Relaxed structures from a DFT study of Si substituting for Al at the Σ5 (310)[001] symmetric tilt grain boundary in CsCl-type RuAl

They can include metastable forms and reference structures, such as a clean host or a free molecule. Learned potentials proposed many of the starting structures, and made any amorphous part.

A slab (Al77Ru78Si, net moment 4.4 μB), relaxed in r2SCAN with the first 24 atoms held:
156
Lattice="8.9491 0 0 0 9.4332 0 0 0 37.64" pbc="T T F"
Al 0.002 8.624 17.707
Al 2.985 8.624 17.707
Al 5.968 8.624 17.707
Ru 1.493 3.805 18.046
Ru 4.476 3.805 18.046
Ru 7.459 3.805 18.046
Al 0.002 1.776 18.647
Al 2.985 1.776 18.647
Al 5.968 1.776 18.647
Ru 0.002 6.536 18.913
Ru 2.985 6.536 18.913
Ru 5.968 6.536 18.913
Ru 1.493 8.679 19.827
Ru 4.476 8.679 19.827
Ru 7.459 8.679 19.827
Al 0.002 4.094 20.071
Al 2.985 4.094 20.071
Al 5.968 4.094 20.071
Ru 1.493 5.921 20.908
Ru 4.476 5.921 20.908
Ru 7.459 5.921 20.908
Al 0.002 0.979 21.171
Al 2.985 0.979 21.171
Al 5.968 0.979 21.171
Ru 0.004 2.714 6.501
Ru 2.944 2.676 6.512
Ru 6.012 2.675 6.513
Ru 1.433 0.888 7.534
Ru 4.478 0.93 7.482
Ru 7.524 0.888 7.534
Al 0.002 5.339 7.553
Al 2.976 5.379 7.602
Al 5.978 5.379 7.602
Ru 1.49 3.539 8.396
Ru 4.477 3.547 8.367
Ru 7.463 3.538 8.396
Al 3.013 8.392 8.431
Al 5.941 8.392 8.431
Si 0.002 8.447 8.573
Ru 1.459 6.523 9.181
Ru 4.477 6.469 9.235
Ru 7.495 6.523 9.181
Al 2.985 1.692 9.437
Al 5.969 1.692 9.437
Al 0.002 1.72 9.478
Al 0.002 4.647 10.331
Al 2.981 4.638 10.33
Al 5.972 4.638 10.33
Ru 1.486 9.261 10.309
Ru 4.477 9.272 10.326
Ru 7.468 9.261 10.309
Ru 1.498 2.728 11.229
Ru 4.476 2.729 11.215
Ru 7.455 2.729 11.229
Al 0.002 7.393 11.243
Al 2.981 7.394 11.206
Al 5.973 7.394 11.206
Al 0.002 0.838 12.201
Al 2.99 0.845 12.204
Al 5.963 0.845 12.204
Ru 1.496 5.552 12.192
Ru 4.476 5.555 12.194
Ru 7.457 5.552 12.192
Al 0.002 3.638 13.098
Al 2.99 3.637 13.099
Al 5.963 3.637 13.099
Ru 1.497 8.379 13.119
Ru 4.476 8.374 13.115
Ru 7.456 8.379 13.119
Ru 1.492 1.783 14.088
Ru 4.476 1.784 14.09
Ru 7.46 1.783 14.088
Al 0.002 6.534 14.09
Al 2.986 6.532 14.091
Al 5.967 6.532 14.091
Ru 1.493 4.603 14.952
Ru 4.476 4.601 14.956
Ru 7.459 4.602 14.952
Al 0.002 9.304 14.993
Al 2.987 9.304 14.993
Al 5.966 9.304 14.993
Al 0.002 2.81 15.984
Al 2.983 2.81 15.985
Al 5.969 2.81 15.985
Ru 1.494 7.44 16.049
Ru 4.476 7.439 16.05
Ru 7.459 7.44 16.048
Al 0.002 5.48 16.719
Al 2.984 5.479 16.72
Al 5.969 5.479 16.72
Ru 1.494 0.942 16.873
Ru 4.476 0.942 16.873
Ru 7.46 0.942 16.873
Ru 1.494 2.96 21.758
Ru 4.476 2.96 21.758
Ru 7.459 2.96 21.758
Al 0.002 7.744 21.859
Al 2.985 7.744 21.859
Al 5.968 7.744 21.859
Al 0.002 4.818 22.831
Al 2.985 4.818 22.831
Al 5.968 4.818 22.831
Ru 1.493 0.104 22.896
Ru 4.476 0.104 22.896
Ru 7.459 0.104 22.896
Ru 1.493 6.716 23.721
Ru 4.476 6.716 23.721
Ru 7.459 6.716 23.721
Al 0.002 2.025 23.753
Al 2.985 2.025 23.753
Al 5.968 2.025 23.753
Ru 1.494 3.871 24.693
Ru 4.477 3.871 24.693
Ru 7.46 3.871 24.693
Al 0.002 8.561 24.753
Al 2.985 8.561 24.753
Al 5.968 8.561 24.753
Al 0.003 5.782 25.607
Al 2.986 5.782 25.607
Al 5.969 5.782 25.607
Ru 1.494 1.042 25.653
Ru 4.477 1.042 25.653
Ru 7.46 1.042 25.653
Al 0.003 2.914 26.589
Al 2.986 2.914 26.589
Al 5.969 2.914 26.589
Ru 1.494 7.639 26.611
Ru 4.477 7.639 26.611
Ru 7.46 7.639 26.611
Al 0.004 0.091 27.541
Al 2.987 0.091 27.541
Al 5.97 0.091 27.541
Ru 1.495 4.809 27.464
Ru 4.478 4.809 27.464
Ru 7.461 4.809 27.464
Ru 1.496 2.013 28.548
Ru 4.479 2.013 28.548
Ru 7.462 2.013 28.548
Al 0.003 6.653 28.464
Al 2.986 6.653 28.464
Al 5.969 6.653 28.464
Al 0.004 3.894 29.334
Al 2.986 3.894 29.334
Al 5.97 3.894 29.334
Ru 1.495 8.554 29.495
Ru 4.479 8.554 29.495
Ru 7.462 8.554 29.495
Al 0.003 0.944 30.169
Al 2.986 0.944 30.169
Al 5.969 0.944 30.169
Ru 1.496 5.667 30.341
Ru 4.479 5.667 30.341
Ru 7.462 5.667 30.341
Al 0.003 7.441 31.14
Al 2.986 7.441 31.14
Al 5.969 7.441 31.14

A slab (Al77Ru78Si, net moment 1.6 μB), relaxed in r2SCAN with the first 24 atoms held:
156
Lattice="8.9491 0 0 0 9.4332 0 0 0 37.64" pbc="T T F"
Al 0.002 8.624 17.707
Al 2.985 8.624 17.707
Al 5.968 8.624 17.707
Ru 1.493 3.805 18.046
Ru 4.476 3.805 18.046
Ru 7.459 3.805 18.046
Al 0.002 1.776 18.647
Al 2.985 1.776 18.647
Al 5.968 1.776 18.647
Ru 0.002 6.536 18.913
Ru 2.985 6.536 18.913
Ru 5.968 6.536 18.913
Ru 1.493 8.679 19.827
Ru 4.476 8.679 19.827
Ru 7.459 8.679 19.827
Al 0.002 4.094 20.071
Al 2.985 4.094 20.071
Al 5.968 4.094 20.071
Ru 1.493 5.921 20.908
Ru 4.476 5.921 20.908
Ru 7.459 5.921 20.908
Al 0.002 0.979 21.171
Al 2.985 0.979 21.171
Al 5.968 0.979 21.171
Ru 0.004 2.744 6.478
Ru 3.014 2.725 6.492
Ru 5.941 2.725 6.492
Ru 4.478 0.94 7.481
Ru 1.49 0.95 7.491
Ru 7.466 0.95 7.491
Al 0.002 5.388 7.609
Al 2.978 5.395 7.607
Al 5.976 5.395 7.608
Ru 1.494 3.553 8.384
Ru 4.477 3.56 8.379
Ru 7.46 3.553 8.384
Al 0.003 8.407 8.428
Al 2.979 8.403 8.437
Al 5.975 8.403 8.437
Ru 1.492 6.488 9.236
Ru 4.477 6.486 9.233
Ru 7.463 6.488 9.237
Al 0.003 1.702 9.437
Al 2.983 1.7 9.435
Al 5.971 1.7 9.435
Al 0.002 4.638 10.334
Al 2.983 4.64 10.336
Al 5.971 4.64 10.336
Ru 1.493 9.276 10.321
Ru 4.477 9.276 10.316
Ru 7.462 9.276 10.321
Ru 1.494 2.732 11.22
Ru 4.477 2.733 11.215
Ru 7.459 2.732 11.219
Al 0.002 7.401 11.218
Al 2.985 7.401 11.216
Al 5.969 7.401 11.216
Al 0.002 0.844 12.197
Al 2.986 0.844 12.194
Al 5.967 0.844 12.194
Ru 1.493 5.554 12.2
Ru 4.476 5.555 12.198
Ru 7.46 5.554 12.2
Al 0.002 3.636 13.098
Al 2.986 3.637 13.097
Al 5.967 3.637 13.097
Ru 1.494 8.38 13.118
Ru 4.476 8.38 13.118
Ru 7.459 8.38 13.118
Ru 1.494 1.783 14.085
Ru 4.476 1.783 14.084
Ru 7.458 1.783 14.085
Al 0.002 6.535 14.093
Al 2.985 6.534 14.092
Al 5.967 6.534 14.092
Ru 1.493 4.601 14.954
Ru 4.476 4.601 14.954
Ru 7.459 4.601 14.954
Al 0.002 9.306 14.994
Al 2.985 9.306 14.994
Al 5.967 9.306 14.994
Al 0.002 2.809 15.983
Al 2.985 2.809 15.983
Al 5.968 2.809 15.983
Ru 1.493 7.439 16.049
Ru 4.476 7.439 16.049
Ru 7.459 7.439 16.049
Al 0.001 5.479 16.72
Al 2.984 5.479 16.72
Al 5.968 5.479 16.72
Ru 1.494 0.942 16.872
Ru 4.476 0.942 16.872
Ru 7.46 0.942 16.873
Ru 1.494 2.959 21.756
Ru 4.476 2.958 21.756
Ru 7.459 2.959 21.756
Al 0.002 7.746 21.857
Al 2.983 7.745 21.857
Al 5.969 7.745 21.857
Al 0.002 4.815 22.831
Al 2.986 4.816 22.83
Al 5.967 4.816 22.83
Ru 1.493 0.106 22.899
Ru 4.476 0.103 22.895
Ru 7.459 0.106 22.899
Ru 1.491 6.716 23.717
Ru 4.476 6.716 23.715
Ru 7.46 6.716 23.717
Al 0.002 2.025 23.755
Al 2.985 2.023 23.754
Al 5.968 2.022 23.754
Ru 1.496 3.87 24.691
Ru 4.476 3.868 24.693
Ru 7.457 3.869 24.691
Al 0.002 8.561 24.756
Al 2.986 8.561 24.753
Al 5.967 8.561 24.753
Al 0.003 5.779 25.602
Al 2.986 5.787 25.595
Al 5.969 5.787 25.595
Ru 1.494 1.04 25.663
Ru 4.477 1.04 25.654
Ru 7.46 1.04 25.663
Al 0.003 2.902 26.568
Al 2.979 2.902 26.594
Al 5.976 2.902 26.594
Ru 1.496 7.638 26.611
Ru 4.477 7.638 26.613
Ru 7.459 7.638 26.61
Ru 4.478 4.804 27.439
Al 2.979 0.09 27.545
Al 5.977 0.09 27.544
Ru 1.486 4.794 27.464
Ru 7.469 4.795 27.465
Al 0.003 0.104 27.551
Al 0.003 6.667 28.437
Ru 4.478 1.988 28.535
Al 2.987 6.637 28.459
Al 5.968 6.637 28.459
Ru 1.465 2.065 28.614
Ru 7.491 2.065 28.613
Si 0.003 3.953 29.2
Al 3.038 3.886 29.322
Al 5.917 3.885 29.321
Ru 1.494 8.542 29.497
Ru 4.478 8.541 29.496
Ru 7.463 8.541 29.497
Al 0.002 0.907 30.209
Al 2.989 0.933 30.175
Al 5.966 0.933 30.174
Ru 1.464 5.587 30.289
Ru 7.492 5.587 30.29
Ru 4.479 5.663 30.345
Al 0.003 7.385 31.12
Al 2.963 7.4 31.125
Al 5.991 7.401 31.124
